Relaxed structures from a DFT study of interstitial O at the metastable form of the coincidence interface of C54 TiSi2(001) with N-terminated wurtzite AlN(000-1)

They can include metastable forms and reference structures, such as a clean host or a free molecule. Learned potentials proposed many of the starting structures, and made any amorphous part.

A periodic cell (Al36N36OSi54Ti27), relaxed in r2SCAN with the first 30 atoms held:
154
Lattice="9.5153 0 0 4.7153 8.2648 0 0.8578 1.5843 25.1035" pbc="T T T"
N 3.264 2.288 20.747
N 4.846 5.055 20.742
N 11.171 5.067 20.727
N 8.016 5.071 20.821
N 9.573 7.799 20.839
N 6.41 7.801 20.876
N 6.425 2.31 20.958
N 9.617 2.317 20.951
N 12.746 7.788 20.97
Al 4.761 3.267 21.393
Al 11.278 3.281 21.377
Al 6.401 5.943 21.395
Al 12.765 5.861 21.38
Al 9.617 5.959 21.353
Al 7.999 8.756 21.404
Al 8.016 3.275 21.486
Al 11.121 8.715 21.503
Al 14.354 8.726 21.539
Si 3.304 4.128 23.579
Ti 5.778 2.685 23.942
Si 5.774 5.519 23.864
Si 10.285 5.495 23.869
Si 7.996 9.505 23.86
Ti 10.445 2.698 23.997
Si 8.1 3.957 23.974
Ti 8.064 6.863 24.004
Ti 12.829 6.898 23.989
Si 5.597 8.288 24.005
Si 10.604 8.311 23.977
Si 12.884 9.576 24.112
Si 3.609 1.793 0.903
Ti 10.811 3.183 0.853
Si 6.067 0.44 1.008
Si 1.364 0.452 0.964
Si 8.414 1.79 1.01
Ti 6.043 3.189 0.962
Si 3.702 4.58 0.959
Si 8.466 4.583 0.973
Si 5.98 5.927 0.992
Si 10.761 5.922 1.004
Ti 8.392 7.313 0.953
Ti 13.168 7.312 1.099
Si 3.716 0.467 3.083
Si 8.455 0.467 3.147
Si 1.253 1.811 3.072
Si 6.013 1.798 3.113
Ti 3.67 3.17 3.09
Ti 8.414 3.198 3.119
Si 10.831 4.541 3.078
Si 6.069 4.576 3.112
Si 3.615 5.884 3.145
Si 8.363 5.931 3.108
Ti 6.015 7.326 3.116
Ti 10.781 7.309 3.129
Ti 2.478 1.118 5.225
Ti 7.232 1.115 5.243
Si 4.878 2.499 5.234
Si 9.642 2.491 5.223
Si 2.443 3.845 5.211
Si 7.194 3.873 5.236
Ti 4.841 5.248 5.245
Ti 9.6 5.242 5.218
Si 12.002 6.649 5.245
Si 4.789 8.002 5.241
Si 9.529 7.984 5.235
Si 7.243 6.657 5.252
Si 7.255 2.502 7.327
Si 4.819 3.85 7.341
Si 9.617 3.856 7.343
Ti 12 5.242 7.333
Ti 4.884 1.082 7.387
Ti 9.652 1.121 7.386
Si 2.512 2.51 7.36
Ti 7.174 5.268 7.391
Si 9.606 6.627 7.36
Si 4.819 6.703 7.358
Si 7.156 7.989 7.395
Si 11.946 7.977 7.411
Si 8.353 1.836 9.383
Si 3.68 1.895 9.43
Si 8.556 4.603 9.399
Si 10.822 5.9 9.418
Ti 10.764 3.129 9.538
Ti 6.082 3.191 9.455
Si 3.765 4.648 9.451
Si 5.895 6.183 9.478
Ti 8.293 7.243 9.601
Si 10.667 8.465 9.567
Ti 13.085 7.375 9.701
Si 6.028 8.647 9.687
O 6.267 4.03 11.368
Ti 4.28 3.243 11.461
Ti 8.148 3.221 11.53
Ti 9.615 5.621 11.537
Si 9.337 0.833 11.583
Si 6.93 0.85 11.594
Si 6.96 5.611 11.634
Si 8.255 8.911 11.595
Si 12.453 5.636 11.729
Si 11.241 3.591 11.936
N 6.436 5.95 13.36
N 8.007 8.717 13.424
N 11.208 8.738 13.381
N 14.366 8.734 13.393
N 12.785 5.987 13.53
N 4.811 3.201 13.56
N 8.04 3.197 13.611
N 9.621 6.007 13.59
N 11.17 3.22 13.699
Al 6.42 7.78 13.944
Al 6.424 2.323 14.026
Al 4.851 5.026 14.01
Al 8.059 5.037 14.026
Al 9.623 7.815 14.003
Al 12.781 7.814 14.007
Al 3.273 2.286 14.075
Al 9.585 2.277 14.104
Al 11.172 5.103 14.121
N 6.441 2.283 15.936
N 4.856 5.067 15.92
N 8.006 5.057 15.94
N 6.407 7.803 15.863
N 9.603 7.845 15.911
N 12.765 7.83 15.907
N 3.26 2.275 15.969
N 9.605 2.266 15.985
N 11.196 5.068 16
Al 4.861 3.21 16.46
Al 8.015 3.21 16.494
Al 11.187 3.206 16.49
Al 6.434 5.981 16.479
Al 9.587 5.998 16.463
Al 12.788 5.998 16.482
Al 7.993 8.712 16.482
Al 11.182 8.742 16.517
Al 14.345 8.716 16.524
N 4.869 3.214 18.363
N 8.022 3.213 18.419
N 11.182 3.211 18.38
N 6.432 5.991 18.368
N 9.585 5.994 18.357
N 12.781 6.004 18.371
N 7.989 8.707 18.372
N 11.183 8.734 18.431
N 14.338 8.723 18.435
Al 3.269 2.293 18.88
Al 4.849 5.058 18.882
Al 8.014 5.064 18.922
Al 11.18 5.066 18.857
Al 9.581 7.809 18.942
Al 6.437 2.308 18.995
Al 9.615 2.303 18.996
Al 6.414 7.804 18.977
Al 12.761 7.804 19.019

A periodic cell (Al36N36OSi54Ti27), relaxed in r2SCAN with the first 30 atoms held:
154
Lattice="9.5153 0 0 4.7153 8.2648 0 0.8578 1.5843 25.1035" pbc="T T T"
N 3.264 2.288 20.747
N 4.846 5.055 20.742
N 11.171 5.067 20.727
N 8.016 5.071 20.821
N 9.573 7.799 20.839
N 6.41 7.801 20.876
N 6.425 2.31 20.958
N 9.617 2.317 20.951
N 12.746 7.788 20.97
Al 4.761 3.267 21.393
Al 11.278 3.281 21.377
Al 6.401 5.943 21.395
Al 12.765 5.861 21.38
Al 9.617 5.959 21.353
Al 7.999 8.756 21.404
Al 8.016 3.275 21.486
Al 11.121 8.715 21.503
Al 14.354 8.726 21.539
Si 3.304 4.128 23.579
Ti 5.778 2.685 23.942
Si 5.774 5.519 23.864
Si 10.285 5.495 23.869
Si 7.996 9.505 23.86
Ti 10.445 2.698 23.997
Si 8.1 3.957 23.974
Ti 8.064 6.863 24.004
Ti 12.829 6.898 23.989
Si 5.597 8.288 24.005
Si 10.604 8.311 23.977
Si 12.884 9.576 24.112
Si 3.602 1.774 0.899
Ti 10.802 3.164 0.853
Si 1.356 0.435 0.963
Si 6.058 0.422 1.006
Si 8.406 1.769 1.009
Ti 6.033 3.171 0.961
Si 3.692 4.561 0.955
Si 8.454 4.561 0.971
Si 5.973 5.907 0.988
Si 10.753 5.902 0.999
Ti 8.383 7.294 0.951
Ti 13.159 7.293 1.097
Si 3.703 0.441 3.083
Si 8.45 0.441 3.146
Si 1.241 1.785 3.072
Si 6.002 1.775 3.108
Ti 3.659 3.146 3.083
Ti 8.404 3.173 3.115
Si 10.823 4.517 3.074
Si 6.057 4.553 3.111
Si 3.61 5.858 3.137
Si 8.356 5.909 3.102
Ti 6.005 7.302 3.109
Ti 10.77 7.285 3.121
Ti 2.461 1.083 5.227
Ti 7.221 1.085 5.233
Si 4.862 2.468 5.226
Si 9.628 2.47 5.228
Si 2.42 3.797 5.213
Si 7.177 3.834 5.235
Ti 4.821 5.207 5.248
Ti 9.585 5.2 5.208
Si 7.226 6.615 5.237
Si 11.979 6.593 5.222
Si 4.778 7.951 5.235
Si 9.525 7.952 5.225
Si 7.225 2.467 7.322
Si 4.796 3.796 7.346
Ti 11.991 5.199 7.319
Si 9.589 6.583 7.328
Ti 4.833 1.052 7.375
Ti 9.621 1.073 7.36
Si 2.49 2.48 7.379
Si 9.581 3.831 7.37
Ti 7.167 5.238 7.384
Si 4.823 6.649 7.379
Si 7.127 7.939 7.364
Si 11.97 7.929 7.357
Si 8.399 1.797 9.359
Si 10.788 5.843 9.369
Si 10.743 8.397 9.407
Si 3.546 1.71 9.541
Ti 6.083 3.132 9.467
Si 3.745 4.561 9.455
Si 8.437 4.56 9.464
Ti 8.284 7.198 9.515
Ti 10.738 3.08 9.573
Si 5.904 5.979 9.558
Si 5.988 8.578 9.613
Ti 13.076 7.307 9.683
Si 9.425 0.861 11.537
O 6.301 2.437 11.46
Ti 4.278 3.198 11.467
Ti 8.181 3.158 11.499
Ti 9.654 5.729 11.523
Si 7.088 5.653 11.587
Si 6.132 0.74 11.712
Si 12.478 5.666 11.748
Si 8.519 8.677 11.65
Si 11.265 3.623 11.943
N 6.462 5.978 13.351
N 8.009 8.739 13.436
N 14.38 8.76 13.371
N 12.785 6.03 13.544
N 11.194 8.797 13.457
N 8.05 3.206 13.602
N 4.803 3.26 13.575
N 9.627 6.023 13.614
N 11.169 3.25 13.708
Al 6.426 7.803 13.938
Al 6.427 2.393 14.049
Al 8.061 5.044 14.021
Al 4.862 5.078 14.007
Al 12.789 7.864 13.991
Al 3.272 2.319 14.082
Al 9.59 2.297 14.097
Al 11.179 5.125 14.136
Al 9.608 7.825 14.065
N 4.862 5.096 15.923
N 8.009 5.069 15.942
N 6.411 7.824 15.865
N 9.602 7.857 15.95
N 12.766 7.859 15.9
N 3.265 2.291 15.973
N 6.441 2.312 15.951
N 9.609 2.283 15.983
N 11.203 5.086 16.013
Al 4.861 3.238 16.464
Al 8.022 3.227 16.501
Al 11.19 3.222 16.491
Al 6.44 6.001 16.479
Al 9.588 6.005 16.474
Al 12.793 6.025 16.481
Al 7.99 8.731 16.494
Al 14.349 8.734 16.524
Al 11.187 8.766 16.523
N 4.868 3.228 18.366
N 8.025 3.222 18.424
N 11.184 3.221 18.382
N 6.436 6.002 18.37
N 9.586 6 18.365
N 12.783 6.018 18.372
N 7.988 8.719 18.381
N 11.186 8.746 18.436
N 14.34 8.734 18.436
Al 3.27 2.303 18.882
Al 4.851 5.071 18.881
Al 8.015 5.072 18.924
Al 11.184 5.075 18.856
Al 9.582 7.817 18.941
Al 6.438 2.319 18.995
Al 9.617 2.312 18.997
Al 6.414 7.813 18.979
Al 12.762 7.816 19.021

A periodic cell (Al36N36OSi54Ti27), relaxed in r2SCAN with the first 30 atoms held:
154
Lattice="9.5153 0 0 4.7153 8.2648 0 0.8578 1.5843 25.1035" pbc="T T T"
N 3.264 2.288 20.747
N 4.846 5.055 20.742
N 11.171 5.067 20.727
N 8.016 5.071 20.821
N 9.573 7.799 20.839
N 6.41 7.801 20.876
N 6.425 2.31 20.958
N 9.617 2.317 20.951
N 12.746 7.788 20.97
Al 4.761 3.267 21.393
Al 11.278 3.281 21.377
Al 6.401 5.943 21.395
Al 12.765 5.861 21.38
Al 9.617 5.959 21.353
Al 7.999 8.756 21.404
Al 8.016 3.275 21.486
Al 11.121 8.715 21.503
Al 14.354 8.726 21.539
Si 3.304 4.128 23.579
Ti 5.778 2.685 23.942
Si 5.774 5.519 23.864
Si 10.285 5.495 23.869
Si 7.996 9.505 23.86
Ti 10.445 2.698 23.997
Si 8.1 3.957 23.974
Ti 8.064 6.863 24.004
Ti 12.829 6.898 23.989
Si 5.597 8.288 24.005
Si 10.604 8.311 23.977
Si 12.884 9.576 24.112
Ti 10.83 3.199 0.85
Si 3.63 1.813 0.904
Si 1.383 0.472 0.96
Si 6.083 0.463 1.006
Si 8.431 1.81 1.014
Ti 6.062 3.21 0.964
Si 3.721 4.596 0.956
Si 8.484 4.597 0.97
Si 6.001 5.945 0.995
Si 10.779 5.938 1.003
Ti 8.411 7.332 0.951
Ti 13.186 7.333 1.103
Si 3.756 0.487 3.075
Si 1.291 1.832 3.075
Si 6.056 1.82 3.118
Ti 3.715 3.191 3.092
Ti 8.459 3.219 3.126
Si 6.113 4.598 3.12
Si 10.881 4.557 3.071
Si 3.669 5.901 3.15
Si 8.41 5.955 3.101
Ti 10.83 7.329 3.12
Ti 6.056 7.35 3.111
Si 8.504 0.49 3.157
Ti 2.536 1.152 5.22
Si 4.933 2.546 5.24
Si 9.7 2.53 5.245
Si 2.499 3.878 5.216
Si 7.252 3.899 5.249
Ti 9.655 5.265 5.197
Si 7.298 6.685 5.236
Si 12.056 6.669 5.229
Si 9.594 8.019 5.214
Ti 7.288 1.157 5.253
Ti 4.9 5.282 5.269
Si 4.856 8.03 5.255
Si 2.593 2.554 7.349
Ti 12.083 5.279 7.334
Si 9.7 6.652 7.302
Ti 4.949 1.115 7.359
Ti 9.763 1.148 7.417
Si 7.315 2.549 7.375
Si 4.916 3.879 7.395
Si 9.657 3.929 7.356
Ti 7.262 5.31 7.383
Si 4.927 6.729 7.399
Si 7.244 8.014 7.351
Si 12.067 7.996 7.367
Si 3.735 1.905 9.414
Si 8.481 1.876 9.403
Si 10.876 5.971 9.394
Si 10.906 8.624 9.406
Ti 10.841 3.228 9.485
Si 3.828 4.673 9.489
Si 8.518 4.671 9.468
Ti 8.476 7.309 9.478
Ti 6.158 3.197 9.593
Si 6.049 6.133 9.563
Ti 13.177 7.407 9.677
Si 6.16 8.625 9.845
O 9.003 7.673 11.404
Ti 4.152 3.209 11.491
Ti 9.628 5.754 11.526
Si 9.361 0.797 11.642
Si 6.945 0.994 11.56
Ti 8.351 3.217 11.563
Si 6.846 5.243 11.595
Si 3.287 0.759 11.683
Si 12.364 5.617 11.719
Si 11.176 3.528 11.954
N 6.394 5.886 13.341
N 11.163 8.771 13.329
N 14.316 8.69 13.436
N 4.77 3.206 13.515
N 12.729 5.977 13.523
N 7.899 8.722 13.485
N 8.026 3.183 13.624
N 9.578 5.985 13.627
N 11.127 3.218 13.73
Al 9.562 7.817 13.944
Al 6.394 2.333 14.009
Al 4.804 5.025 14.009
Al 8.02 5.02 14.032
Al 6.361 7.724 13.963
Al 12.71 7.808 13.998
Al 9.555 2.249 14.125
Al 3.225 2.289 14.099
Al 11.126 5.094 14.14
N 6.407 2.282 15.925
N 7.972 5.046 15.949
N 4.819 5.056 15.92
N 6.368 7.776 15.881
N 9.573 7.846 15.885
N 12.72 7.822 15.903
N 3.238 2.275 15.982
N 9.579 2.251 16.002
N 11.168 5.06 16.016
Al 9.556 6 16.448
Al 4.837 3.205 16.472
Al 7.988 3.201 16.493
Al 11.159 3.201 16.5
Al 6.403 5.964 16.487
Al 12.756 5.993 16.485
Al 7.965 8.699 16.469
Al 11.142 8.738 16.506
Al 14.31 8.698 16.527
N 4.854 3.211 18.37
N 8.005 3.207 18.421
N 11.166 3.207 18.388
N 6.415 5.982 18.375
N 9.567 5.993 18.352
N 12.765 6.001 18.374
N 7.971 8.702 18.368
N 11.164 8.732 18.426
N 14.319 8.716 18.438
Al 3.254 2.286 18.879
Al 4.833 5.055 18.885
Al 8.001 5.06 18.918
Al 11.163 5.064 18.853
Al 9.564 7.806 18.938
Al 6.423 2.303 18.995
Al 9.599 2.297 18.994
Al 6.399 7.799 18.974
Al 12.742 7.802 19.017

A periodic cell (Al36N36OSi54Ti27), relaxed in r2SCAN with the first 30 atoms held:
154
Lattice="9.5153 0 0 4.7153 8.2648 0 0.8578 1.5843 25.1035" pbc="T T T"
N 3.264 2.288 20.747
N 4.846 5.055 20.742
N 11.171 5.067 20.727
N 8.016 5.071 20.821
N 9.573 7.799 20.839
N 6.41 7.801 20.876
N 6.425 2.31 20.958
N 9.617 2.317 20.951
N 12.746 7.788 20.97
Al 4.761 3.267 21.393
Al 11.278 3.281 21.377
Al 6.401 5.943 21.395
Al 12.765 5.861 21.38
Al 9.617 5.959 21.353
Al 7.999 8.756 21.404
Al 8.016 3.275 21.486
Al 11.121 8.715 21.503
Al 14.354 8.726 21.539
Si 3.304 4.128 23.579
Ti 5.778 2.685 23.942
Si 5.774 5.519 23.864
Si 10.285 5.495 23.869
Si 7.996 9.505 23.86
Ti 10.445 2.698 23.997
Si 8.1 3.957 23.974
Ti 8.064 6.863 24.004
Ti 12.829 6.898 23.989
Si 5.597 8.288 24.005
Si 10.604 8.311 23.977
Si 12.884 9.576 24.112
Ti 10.822 3.187 0.849
Si 3.623 1.798 0.901
Ti 8.402 7.317 0.946
Si 6.074 0.446 1.006
Si 1.376 0.456 0.958
Si 8.425 1.793 1.011
Ti 6.054 3.194 0.963
Si 3.713 4.584 0.955
Si 8.474 4.584 0.968
Si 5.993 5.931 0.993
Si 10.769 5.925 1
Ti 13.178 7.317 1.102
Si 3.745 0.467 3.067
Si 1.277 1.814 3.066
Si 6.05 1.801 3.115
Ti 3.703 3.172 3.085
Ti 8.448 3.202 3.118
Si 10.871 4.541 3.068
Si 6.1 4.58 3.117
Si 3.653 5.884 3.149
Si 8.4 5.938 3.093
Ti 6.043 7.333 3.109
Ti 10.821 7.309 3.12
Si 8.491 0.472 3.155
Ti 2.517 1.125 5.201
Si 4.914 2.512 5.228
Si 9.684 2.502 5.233
Si 2.479 3.841 5.214
Si 7.237 3.866 5.239
Ti 9.639 5.235 5.189
Si 12.041 6.64 5.238
Si 7.277 6.652 5.223
Si 4.835 8.004 5.248
Si 9.575 7.993 5.202
Ti 7.271 1.12 5.255
Ti 4.881 5.249 5.263
Ti 4.927 1.085 7.347
Si 9.64 3.889 7.343
Ti 12.07 5.237 7.334
Si 9.675 6.622 7.28
Si 7.213 7.991 7.324
Ti 9.72 1.123 7.401
Si 2.59 2.504 7.352
Si 7.294 2.518 7.366
Si 4.885 3.833 7.373
Ti 7.238 5.278 7.365
Si 4.894 6.7 7.397
Si 12.03 7.968 7.402
Si 8.461 1.855 9.406
Si 8.495 4.611 9.444
Si 10.822 5.923 9.363
Ti 8.426 7.254 9.404
Si 3.704 1.754 9.456
Ti 6.111 3.113 9.548
Ti 10.835 3.182 9.475
Si 3.825 4.607 9.495
Si 5.968 6.019 9.543
Si 10.805 8.565 9.47
Ti 13.144 7.361 9.698
Si 6.094 8.581 9.7
Ti 4.121 3.133 11.48
Ti 9.675 5.706 11.512
O 8.177 7.157 11.481
Si 9.366 0.792 11.627
Si 6.922 1.027 11.553
Ti 8.337 3.261 11.552
Si 7.02 5.622 11.644
Si 12.386 5.59 11.721
Si 7.732 8.922 11.666
Si 11.15 3.53 11.959
N 11.15 8.781 13.33
N 6.426 5.96 13.362
N 14.313 8.716 13.44
N 4.776 3.218 13.492
N 12.749 5.983 13.519
N 7.922 8.751 13.499
N 8.019 3.213 13.618
N 9.608 6.022 13.623
N 11.132 3.225 13.736
Al 6.396 2.348 14.001
Al 4.827 5.042 13.988
Al 8.051 5.042 14.043
Al 6.363 7.777 14.009
Al 9.569 7.842 13.991
Al 12.71 7.818 13.988
Al 3.235 2.31 14.113
Al 9.548 2.272 14.121
Al 11.143 5.107 14.134
N 6.412 2.296 15.921
N 4.838 5.07 15.906
N 6.372 7.803 15.907
N 12.724 7.835 15.898
N 9.578 7.861 15.91
N 3.248 2.294 15.991
N 9.579 2.268 16
N 7.986 5.065 15.953
N 11.178 5.072 16.014
Al 4.847 3.223 16.475
Al 7.991 3.216 16.496
Al 11.162 3.215 16.499
Al 6.412 5.979 16.491
Al 9.57 6.011 16.459
Al 12.768 6.004 16.479
Al 7.972 8.72 16.487
Al 14.307 8.717 16.534
Al 11.153 8.754 16.513
N 4.859 3.221 18.37
N 8.008 3.216 18.421
N 11.168 3.214 18.387
N 6.42 5.991 18.376
N 9.574 6 18.357
N 12.772 6.008 18.37
N 7.976 8.713 18.377
N 11.17 8.741 18.43
N 14.32 8.726 18.442
Al 3.258 2.297 18.881
Al 4.838 5.063 18.887
Al 8.006 5.067 18.921
Al 11.17 5.071 18.854
Al 9.569 7.814 18.942
Al 6.427 2.312 18.999
Al 9.601 2.305 18.997
Al 6.401 7.808 18.976
Al 12.746 7.808 19.02

A periodic cell (Al36N36OSi54Ti27), relaxed in r2SCAN with the first 30 atoms held:
154
Lattice="9.5153 0 0 4.7153 8.2648 0 0.8578 1.5843 25.1035" pbc="T T T"
N 3.264 2.288 20.747
N 4.846 5.055 20.742
N 11.171 5.067 20.727
N 8.016 5.071 20.821
N 9.573 7.799 20.839
N 6.41 7.801 20.876
N 6.425 2.31 20.958
N 9.617 2.317 20.951
N 12.746 7.788 20.97
Al 4.761 3.267 21.393
Al 11.278 3.281 21.377
Al 6.401 5.943 21.395
Al 12.765 5.861 21.38
Al 9.617 5.959 21.353
Al 7.999 8.756 21.404
Al 8.016 3.275 21.486
Al 11.121 8.715 21.503
Al 14.354 8.726 21.539
Si 3.304 4.128 23.579
Ti 5.778 2.685 23.942
Si 5.774 5.519 23.864
Si 10.285 5.495 23.869
Si 7.996 9.505 23.86
Ti 10.445 2.698 23.997
Si 8.1 3.957 23.974
Ti 8.064 6.863 24.004
Ti 12.829 6.898 23.989
Si 5.597 8.288 24.005
Si 10.604 8.311 23.977
Si 12.884 9.576 24.112
Si 3.614 1.792 0.905
Ti 10.812 3.181 0.855
Si 6.07 0.441 1.004
Si 1.367 0.453 0.962
Si 8.416 1.788 1.007
Ti 6.046 3.188 0.958
Si 3.704 4.576 0.953
Si 8.464 4.581 0.971
Si 5.983 5.925 0.988
Si 10.764 5.92 1.001
Ti 8.395 7.313 0.953
Ti 13.17 7.311 1.093
Si 3.723 0.463 3.089
Si 8.464 0.458 3.137
Si 1.265 1.806 3.077
Si 6.016 1.796 3.107
Ti 3.68 3.171 3.092
Ti 8.426 3.192 3.116
Si 10.841 4.538 3.079
Si 6.086 4.572 3.103
Si 3.631 5.888 3.134
Si 8.374 5.931 3.107
Ti 6.028 7.323 3.104
Ti 10.786 7.307 3.119
Ti 2.49 1.115 5.235
Ti 7.248 1.13 5.22
Si 4.893 2.5 5.241
Si 9.653 2.504 5.23
Si 2.453 3.843 5.221
Si 7.203 3.855 5.241
Ti 4.854 5.227 5.223
Ti 9.61 5.24 5.215
Si 7.25 6.65 5.239
Si 12.009 6.632 5.217
Si 4.81 7.999 5.216
Si 9.556 7.985 5.242
Ti 12.024 5.248 7.342
Si 4.89 6.668 7.28
Si 11.955 7.993 7.304
Ti 4.877 1.09 7.403
Ti 9.658 1.11 7.359
Si 2.543 2.521 7.371
Si 7.267 2.495 7.358
Si 4.849 3.846 7.369
Si 9.609 3.864 7.366
Ti 7.231 5.258 7.375
Si 9.637 6.619 7.362
Si 7.185 7.979 7.405
Si 8.421 1.767 9.427
Ti 13.182 7.319 9.425
Si 3.589 1.799 9.523
Ti 6.117 3.245 9.523
Ti 10.793 3.172 9.513
Si 8.518 4.587 9.471
Si 3.762 4.655 9.516
Si 10.88 5.935 9.469
Si 5.963 6.08 9.456
Si 10.816 8.485 9.501
Ti 8.354 7.236 9.561
Si 5.997 8.678 9.694
Ti 8.198 3.132 11.54
Ti 4.287 3.227 11.507
Si 7.006 5.445 11.544
O 13.159 7.354 11.479
Ti 9.658 5.639 11.57
Si 8.586 8.803 11.622
Si 13.957 8.906 11.6
Si 6.278 1.186 11.668
Si 12.456 5.738 11.768
Si 11.247 3.553 11.943
N 6.428 5.941 13.335
N 8.021 8.741 13.397
N 14.353 8.74 13.393
N 11.159 8.792 13.44
N 4.811 3.247 13.575
N 8.045 3.186 13.616
N 9.605 6.003 13.605
N 12.74 5.974 13.584
N 11.162 3.204 13.72
Al 6.426 7.78 13.902
Al 8.027 5.032 14.017
Al 4.842 5.064 14.022
Al 9.61 7.818 14.044
Al 12.741 7.832 13.994
Al 3.273 2.299 14.09
Al 9.583 2.265 14.119
Al 6.423 2.361 14.075
Al 11.152 5.081 14.144
N 6.407 7.811 15.844
N 4.849 5.081 15.935
N 7.995 5.057 15.94
N 9.591 7.842 15.938
N 12.748 7.841 15.906
N 3.263 2.279 15.978
N 6.432 2.301 15.969
N 9.598 2.265 15.998
N 11.181 5.062 16.02
Al 4.854 3.227 16.477
Al 8.014 3.216 16.508
Al 11.181 3.204 16.498
Al 6.429 5.992 16.476
Al 9.574 5.993 16.473
Al 12.774 6.007 16.479
Al 7.983 8.714 16.489
Al 11.173 8.75 16.524
Al 14.338 8.711 16.519
N 4.862 3.22 18.375
N 8.021 3.216 18.429
N 11.179 3.21 18.386
N 6.43 5.997 18.368
N 9.578 5.993 18.365
N 12.774 6.008 18.372
N 7.982 8.711 18.378
N 11.178 8.738 18.437
N 14.335 8.722 18.433
Al 3.265 2.295 18.884
Al 4.844 5.066 18.881
Al 8.009 5.067 18.925
Al 11.176 5.067 18.855
Al 9.576 7.81 18.941
Al 6.433 2.311 18.996
Al 9.612 2.302 18.996
Al 6.41 7.806 18.979
Al 12.756 7.806 19.018

A periodic cell (Al36N36OSi54Ti27), relaxed in r2SCAN with the first 30 atoms held:
154
Lattice="9.5153 0 0 4.7153 8.2648 0 0.8578 1.5843 25.1035" pbc="T T T"
N 3.264 2.288 20.747
N 4.846 5.055 20.742
N 11.171 5.067 20.727
N 8.016 5.071 20.821
N 9.573 7.799 20.839
N 6.41 7.801 20.876
N 6.425 2.31 20.958
N 9.617 2.317 20.951
N 12.746 7.788 20.97
Al 4.761 3.267 21.393
Al 11.278 3.281 21.377
Al 6.401 5.943 21.395
Al 12.765 5.861 21.38
Al 9.617 5.959 21.353
Al 7.999 8.756 21.404
Al 8.016 3.275 21.486
Al 11.121 8.715 21.503
Al 14.354 8.726 21.539
Si 3.304 4.128 23.579
Ti 5.778 2.685 23.942
Si 5.774 5.519 23.864
Si 10.285 5.495 23.869
Si 7.996 9.505 23.86
Ti 10.445 2.698 23.997
Si 8.1 3.957 23.974
Ti 8.064 6.863 24.004
Ti 12.829 6.898 23.989
Si 5.597 8.288 24.005
Si 10.604 8.311 23.977
Si 12.884 9.576 24.112
Si 3.604 1.8 0.899
Ti 10.805 3.187 0.852
Ti 8.388 7.318 0.95
Si 6.061 0.446 1.008
Si 1.358 0.457 0.963
Si 8.409 1.794 1.008
Ti 6.038 3.195 0.961
Si 3.696 4.585 0.96
Si 8.459 4.588 0.972
Si 5.976 5.931 0.99
Si 10.755 5.926 1.002
Ti 13.163 7.317 1.1
Si 3.69 0.476 3.08
Si 8.434 0.473 3.149
Si 1.23 1.817 3.071
Si 5.989 1.807 3.112
Ti 3.646 3.177 3.089
Ti 8.392 3.204 3.115
Si 10.81 4.546 3.076
Si 6.043 4.584 3.112
Si 3.594 5.89 3.147
Si 8.338 5.941 3.099
Ti 5.988 7.335 3.11
Ti 10.759 7.316 3.126
Ti 2.454 1.134 5.228
Ti 7.206 1.131 5.24
Si 4.85 2.518 5.237
Si 9.616 2.512 5.223
Si 2.416 3.859 5.214
Si 7.168 3.878 5.229
Ti 9.57 5.257 5.205
Si 7.216 6.68 5.236
Si 11.973 6.654 5.245
Si 4.761 8.007 5.24
Si 9.508 8.005 5.224
Ti 4.819 5.263 5.252
Si 7.203 2.521 7.339
Si 9.548 3.893 7.335
Ti 11.963 5.251 7.34
Si 9.536 6.649 7.338
Ti 4.835 1.098 7.377
Ti 9.607 1.131 7.377
Si 2.475 2.531 7.369
Si 4.784 3.862 7.359
Ti 7.125 5.293 7.355
Si 4.797 6.716 7.375
Si 7.108 8.003 7.395
Si 11.906 7.993 7.395
Si 8.355 1.826 9.373
Si 3.632 1.901 9.435
Si 8.373 4.645 9.385
Si 10.733 5.955 9.362
Ti 6.056 3.233 9.486
Ti 10.69 3.253 9.509
Si 3.764 4.666 9.496
Si 5.892 6.105 9.522
Si 10.629 8.473 9.548
Ti 8.248 7.297 9.592
Ti 13.025 7.347 9.68
Si 5.96 8.685 9.71
Ti 4.352 3.194 11.483
Ti 8.141 3.166 11.49
O 10.054 3.593 11.513
Ti 9.645 5.585 11.507
Si 6.793 0.939 11.606
Si 6.989 5.467 11.56
Si 8.275 8.93 11.61
Si 13.928 8.92 11.57
Si 12.477 5.649 11.731
Si 2.085 3.454 12.079
N 6.462 5.929 13.345
N 8.03 8.696 13.436
N 11.194 8.731 13.393
N 14.355 8.72 13.376
N 12.809 5.989 13.546
N 4.884 3.21 13.558
N 8.067 3.175 13.599
N 9.644 5.964 13.56
N 11.237 3.208 13.775
Al 6.43 7.758 13.919
Al 6.465 2.316 14.041
Al 4.887 5.034 14.01
Al 8.058 5.014 14.016
Al 9.63 7.779 14.003
Al 12.776 7.812 14.015
Al 3.354 2.259 14.101
Al 9.612 2.266 14.101
Al 11.206 5.106 14.146
N 6.464 2.272 15.948
N 8.021 5.046 15.935
N 4.872 5.06 15.925
N 6.417 7.797 15.852
N 9.616 7.821 15.911
N 12.773 7.825 15.913
N 3.306 2.26 15.986
N 9.625 2.256 15.981
N 11.211 5.066 16.015
Al 4.891 3.207 16.475
Al 8.037 3.2 16.498
Al 11.214 3.194 16.476
Al 6.449 5.976 16.474
Al 9.597 5.984 16.474
Al 12.805 5.994 16.489
Al 8.008 8.695 16.481
Al 11.191 8.73 16.522
Al 14.359 8.707 16.523
N 4.883 3.212 18.373
N 8.035 3.208 18.421
N 11.195 3.205 18.373
N 6.443 5.988 18.366
N 9.592 5.986 18.363
N 12.791 6 18.375
N 7.997 8.699 18.373
N 11.189 8.727 18.434
N 14.347 8.719 18.434
Al 3.279 2.287 18.878
Al 4.859 5.056 18.884
Al 8.021 5.059 18.924
Al 11.19 5.059 18.855
Al 9.587 7.803 18.944
Al 6.448 2.303 18.997
Al 9.627 2.299 18.994
Al 6.421 7.8 18.977
Al 12.768 7.801 19.02
